Relaxed crystal structures

BaNiAc2O5 (Immm), relaxed in r2SCAN+U:
{"group": "Immm", "cell": {"a": 3.945, "b": 6.194, "c": 12.224}, "sites": [["Ba", "2a", 0, 0, 0], ["Ac", "4j", 0.5, 0, 0.2993], ["Ni", "2c", 0.5, 0.5, 0], ["O", "2d", 0.5, 0, 0.5], ["O", "8l", 0, 0.242, 0.3625]]}

Ba2NiReO6 (Fm-3m), relaxed in r2SCAN+U:
{"group": "Fm-3m", "cell": {"a": 8.061}, "sites": [["Ba", "8c", 0.25, 0.25, 0.25], ["Ni", "4a", 0, 0, 0], ["Re", "4b", 0.5, 0.5, 0.5], ["O", "24e", 0.2611, 0, 0]]}

Ba2NiMoO6 (P-3m1), relaxed in r2SCAN+U:
{"group": "P-3m1", "cell": {"a": 5.774, "c": 4.99}, "sites": [["Ba", "2d", "1/3", "2/3", 0.765], ["Ni", "1a", 0, 0, 0], ["Mo", "1b", 0, 0, 0.5], ["O", "6i", 0.1546, 0.8454, 0.2686]]}

Ba2MgMoO6 (P-3m1), relaxed in r2SCAN+U:
{"group": "P-3m1", "cell": {"a": 5.793, "c": 5.106}, "sites": [["Ba", "2d", "1/3", "2/3", 0.737], ["Mg", "1a", 0, 0, 0], ["Mo", "1b", 0, 0, 0.5], ["O", "6i", 0.1524, 0.8476, 0.2716]]}
